Relaxed structures from a DFT study of H2O adsorbed on bare Ge(111), with adatoms and rest atoms (2×2)

They can include metastable forms and reference structures, such as a clean host or a free molecule. Learned potentials proposed many of the starting structures, and made any amorphous part.

A slab (Ge75H14O), relaxed in r2SCAN+rVV10 with the first 36 atoms held:
90
Lattice="13.8561 0 0 -6.928 11.9997 0 0 0 27" pbc="T T F"
H 0.021 0.011 5.003
H 6.934 0.01 5
H 3.463 1.998 5.003
H 10.391 2.024 5.003
H 0.006 4.01 5
H 6.949 4.011 5.003
H 3.463 6.024 5.003
H 10.391 5.998 5.003
H 0.021 8.011 5.003
H 6.934 8.01 5
H -3.465 10.024 5.003
H 3.463 9.998 5.003
Ge 0 0 6.544
Ge 6.928 0 6.544
Ge 3.464 2 6.544
Ge 10.392 2 6.544
Ge 0 4 6.544
Ge 6.928 4 6.544
Ge -3.464 6 6.544
Ge 3.464 6 6.544
Ge 0 8 6.544
Ge 6.928 8 6.544
Ge -3.464 10 6.544
Ge 3.464 10 6.544
Ge 4.619 0 7.36
Ge 11.547 0 7.36
Ge 1.155 2 7.36
Ge 8.083 2 7.36
Ge -2.309 4 7.36
Ge 4.619 4 7.36
Ge 1.155 6 7.36
Ge 8.083 6 7.36
Ge -2.309 8 7.36
Ge 4.619 8 7.36
Ge -5.773 10 7.36
Ge 1.155 10 7.36
Ge 4.699 0.004 9.794
Ge 11.552 0.006 9.837
Ge 8.049 1.941 9.793
Ge 1.117 2.072 9.796
Ge -2.23 4.005 9.793
Ge 4.622 4.008 9.837
Ge 1.115 5.934 9.796
Ge 8.048 6.071 9.794
Ge -2.306 8.005 9.84
Ge 4.701 8.003 9.796
Ge 8.045 9.933 9.796
Ge 1.119 10.072 9.794
Ge 2.309 0.001 10.237
Ge 9.241 4.006 10.249
Ge 2.311 8 10.237
Ge 9.257 0.004 10.719
Ge 5.767 2.019 10.719
Ge 12.694 1.991 10.731
Ge 2.329 4.003 10.729
Ge -1.164 6.017 10.732
Ge 5.77 5.989 10.733
Ge -4.599 8.001 10.732
Ge -1.16 9.991 10.73
Ge 5.766 10.018 10.729
Ge 2.319 0.02 12.621
Ge 9.254 4.03 12.625
Ge 2.323 8.017 12.621
Ge 9.088 0.013 13.215
Ge 5.859 1.877 13.214
Ge -1.075 2.151 13.234
Ge 2.145 4.013 13.231
Ge -1.069 5.866 13.236
Ge 5.866 6.143 13.237
Ge 9.079 8.007 13.235
Ge 5.868 9.863 13.23
Ge -1.077 10.135 13.236
Ge 0.107 0.009 13.766
Ge 3.419 1.926 13.772
Ge 10.335 2.102 13.771
Ge 7.044 3.999 13.775
Ge 10.344 5.918 13.792
Ge 3.419 6.096 13.766
Ge 0.113 8.001 13.774
Ge 3.423 9.923 13.77
Ge -3.52 10.098 13.774
Ge 6.932 0.008 14.432
Ge 0.002 4.006 14.483
Ge 6.933 8.004 14.484
Ge 2.312 0.01 15.203
Ge 9.192 3.93 15.241
Ge 2.318 8.005 15.202
H 7.654 1.49 16.521
O 8.125 2.122 17.09
H 8.805 1.589 17.515

A slab (Ge75H14O), relaxed in r2SCAN+rVV10 with the first 36 atoms held:
90
Lattice="13.8561 0 0 -6.928 11.9997 0 0 0 27" pbc="T T F"
H 0.021 0.011 5.003
H 6.934 0.01 5
H 3.463 1.998 5.003
H 10.391 2.024 5.003
H 0.006 4.01 5
H 6.949 4.011 5.003
H 3.463 6.024 5.003
H 10.391 5.998 5.003
H 0.021 8.011 5.003
H 6.934 8.01 5
H -3.465 10.024 5.003
H 3.463 9.998 5.003
Ge 0 0 6.544
Ge 6.928 0 6.544
Ge 3.464 2 6.544
Ge 10.392 2 6.544
Ge 0 4 6.544
Ge 6.928 4 6.544
Ge -3.464 6 6.544
Ge 3.464 6 6.544
Ge 0 8 6.544
Ge 6.928 8 6.544
Ge -3.464 10 6.544
Ge 3.464 10 6.544
Ge 4.619 0 7.36
Ge 11.547 0 7.36
Ge 1.155 2 7.36
Ge 8.083 2 7.36
Ge -2.309 4 7.36
Ge 4.619 4 7.36
Ge 1.155 6 7.36
Ge 8.083 6 7.36
Ge -2.309 8 7.36
Ge 4.619 8 7.36
Ge -5.773 10 7.36
Ge 1.155 10 7.36
Ge 4.701 0.005 9.796
Ge 11.55 0.006 9.838
Ge 8.045 1.934 9.796
Ge 1.12 2.075 9.796
Ge -2.227 4.005 9.796
Ge 4.621 4.006 9.836
Ge 1.118 5.934 9.795
Ge 8.046 6.073 9.793
Ge -2.305 8.005 9.839
Ge 4.7 8.005 9.792
Ge 8.046 9.936 9.795
Ge 1.119 10.072 9.796
Ge 2.311 0.003 10.239
Ge 9.239 4.002 10.234
Ge 2.312 8.001 10.238
Ge 9.257 0.003 10.732
Ge 5.766 2.02 10.729
Ge 12.696 1.989 10.73
Ge 2.33 4.005 10.735
Ge -1.16 6.019 10.731
Ge 5.767 5.991 10.721
Ge -4.599 8.004 10.728
Ge -1.159 9.989 10.732
Ge 5.767 10.018 10.729
Ge 2.322 0.021 12.623
Ge 9.249 4.014 12.619
Ge 2.315 8.017 12.62
Ge 9.075 0.011 13.233
Ge 5.863 1.865 13.231
Ge -1.065 2.153 13.232
Ge 2.149 4.014 13.238
Ge -1.059 5.867 13.232
Ge 5.852 6.143 13.217
Ge 9.085 8.011 13.23
Ge 5.856 9.873 13.23
Ge -1.066 10.15 13.235
Ge 0.11 0.009 13.769
Ge 3.42 1.926 13.778
Ge 10.346 2.097 13.766
Ge 7.034 4.01 13.757
Ge 10.352 5.921 13.772
Ge 3.42 6.096 13.773
Ge 0.113 8.008 13.772
Ge 3.414 9.919 13.778
Ge -3.51 10.101 13.772
Ge 6.931 0.008 14.486
Ge 0.003 4.007 14.488
Ge 6.929 8.004 14.451
Ge 2.313 0.009 15.205
Ge 9.244 4.008 15.199
Ge 2.325 7.992 15.205
H 5.835 6.308 16.404
O 5.327 5.507 16.584
H 5.995 4.847 16.791

A slab (Ge75H14O), relaxed in r2SCAN+rVV10 with the first 36 atoms held:
90
Lattice="13.8561 0 0 -6.928 11.9997 0 0 0 27" pbc="T T F"
H 0.021 0.011 5.003
H 6.934 0.01 5
H 3.463 1.998 5.003
H 10.391 2.024 5.003
H 0.006 4.01 5
H 6.949 4.011 5.003
H 3.463 6.024 5.003
H 10.391 5.998 5.003
H 0.021 8.011 5.003
H 6.934 8.01 5
H -3.465 10.024 5.003
H 3.463 9.998 5.003
Ge 0 0 6.544
Ge 6.928 0 6.544
Ge 3.464 2 6.544
Ge 10.392 2 6.544
Ge 0 4 6.544
Ge 6.928 4 6.544
Ge -3.464 6 6.544
Ge 3.464 6 6.544
Ge 0 8 6.544
Ge 6.928 8 6.544
Ge -3.464 10 6.544
Ge 3.464 10 6.544
Ge 4.619 0 7.36
Ge 11.547 0 7.36
Ge 1.155 2 7.36
Ge 8.083 2 7.36
Ge -2.309 4 7.36
Ge 4.619 4 7.36
Ge 1.155 6 7.36
Ge 8.083 6 7.36
Ge -2.309 8 7.36
Ge 4.619 8 7.36
Ge -5.773 10 7.36
Ge 1.155 10 7.36
Ge 4.701 0.005 9.795
Ge 11.55 0.006 9.839
Ge 8.045 1.935 9.795
Ge 1.119 2.073 9.796
Ge -2.227 4.005 9.794
Ge 4.622 4.006 9.839
Ge 1.118 5.935 9.794
Ge 8.046 6.074 9.794
Ge -2.305 8.008 9.837
Ge 4.7 8.006 9.796
Ge 8.044 9.936 9.794
Ge 1.118 10.074 9.795
Ge 2.312 0.002 10.237
Ge 9.239 4.003 10.234
Ge 2.309 8.003 10.237
Ge 9.257 0.004 10.731
Ge 5.767 2.02 10.731
Ge 12.697 1.99 10.731
Ge 2.329 4.004 10.732
Ge -1.161 6.02 10.724
Ge 5.767 5.991 10.731
Ge -4.599 8.005 10.724
Ge -1.159 9.992 10.734
Ge 5.766 10.019 10.732
Ge 2.32 0.021 12.621
Ge 9.246 4.016 12.617
Ge 2.32 8.02 12.621
Ge 9.073 0.012 13.232
Ge 5.865 1.865 13.232
Ge -1.069 2.153 13.233
Ge 2.149 4.016 13.234
Ge -1.064 5.872 13.221
Ge 5.862 6.151 13.234
Ge 9.08 8.015 13.221
Ge 5.866 9.869 13.235
Ge -1.069 10.15 13.237
Ge 0.111 0.011 13.77
Ge 3.419 1.924 13.772
Ge 10.342 2.099 13.766
Ge 7.037 4.007 13.766
Ge 10.351 5.931 13.759
Ge 3.417 6.103 13.77
Ge 0.103 8.011 13.768
Ge 3.42 9.924 13.773
Ge -3.508 10.096 13.767
Ge 6.931 0.006 14.488
Ge 0 4.015 14.477
Ge 6.94 8.007 14.478
Ge 2.318 0.002 15.201
Ge 9.244 4.013 15.196
Ge 2.305 8.009 15.201
O -2.355 7.922 16.176
H -1.929 7.13 16.519
H -3.25 7.886 16.527

A slab (Ge75H14O), relaxed in r2SCAN+rVV10 with the first 36 atoms held:
90
Lattice="13.8561 0 0 -6.928 11.9997 0 0 0 27" pbc="T T F"
H 0.021 0.011 5.003
H 6.934 0.01 5
H 3.463 1.998 5.003
H 10.391 2.024 5.003
H 0.006 4.01 5
H 6.949 4.011 5.003
H 3.463 6.024 5.003
H 10.391 5.998 5.003
H 0.021 8.011 5.003
H 6.934 8.01 5
H -3.465 10.024 5.003
H 3.463 9.998 5.003
Ge 0 0 6.544
Ge 6.928 0 6.544
Ge 3.464 2 6.544
Ge 10.392 2 6.544
Ge 0 4 6.544
Ge 6.928 4 6.544
Ge -3.464 6 6.544
Ge 3.464 6 6.544
Ge 0 8 6.544
Ge 6.928 8 6.544
Ge -3.464 10 6.544
Ge 3.464 10 6.544
Ge 4.619 0 7.36
Ge 11.547 0 7.36
Ge 1.155 2 7.36
Ge 8.083 2 7.36
Ge -2.309 4 7.36
Ge 4.619 4 7.36
Ge 1.155 6 7.36
Ge 8.083 6 7.36
Ge -2.309 8 7.36
Ge 4.619 8 7.36
Ge -5.773 10 7.36
Ge 1.155 10 7.36
Ge 4.648 0.018 9.811
Ge 8.014 1.934 9.813
Ge 1.156 2.01 9.793
Ge -2.24 4.018 9.777
Ge 4.656 4.008 9.82
Ge 1.116 5.953 9.777
Ge 8.036 6.059 9.783
Ge -2.289 7.99 9.847
Ge 4.715 8.036 9.813
Ge 8.064 9.992 9.805
Ge 1.118 10.075 9.797
Ge 4.605 11.98 9.816
Ge 9.231 3.994 10.231
Ge 2.319 8.008 10.236
Ge -4.602 11.985 10.527
Ge 12.677 1.986 10.579
Ge 2.345 4.019 10.581
Ge -4.61 7.998 10.643
Ge 9.249 0.009 10.737
Ge 5.767 6.006 10.741
Ge -1.166 10.003 10.709
Ge 5.734 2.013 10.79
Ge -1.142 5.989 10.769
Ge 5.791 10.048 10.782
Ge 9.219 3.989 12.62
Ge 2.352 8.04 12.624
Ge 2.278 0.075 12.937
Ge -1.148 2.017 13.01
Ge 2.32 4.02 13.011
Ge 9.095 7.91 13.113
Ge -1.009 10.102 13.219
Ge 9.049 0.003 13.25
Ge 5.752 1.905 13.331
Ge -1.048 5.847 13.32
Ge 5.891 6.165 13.261
Ge 5.881 9.994 13.32
Ge -3.466 9.969 13.523
Ge 10.33 2.086 13.73
Ge 3.441 6.117 13.735
Ge 7.036 4.003 13.79
Ge 10.351 5.863 13.805
Ge 0.162 7.978 13.82
Ge 3.423 9.931 13.792
Ge 0.077 0.166 14.058
Ge 3.299 2.025 14.061
Ge 0.146 3.777 14.08
Ge 6.986 8.06 14.444
Ge 6.894 0.012 14.499
Ge 9.249 3.98 15.216
Ge 2.344 7.988 15.224
O -3.918 10.018 15.665
Ge 1.182 1.977 15.828
H -4.731 9.488 15.768
H -4.157 10.92 15.929
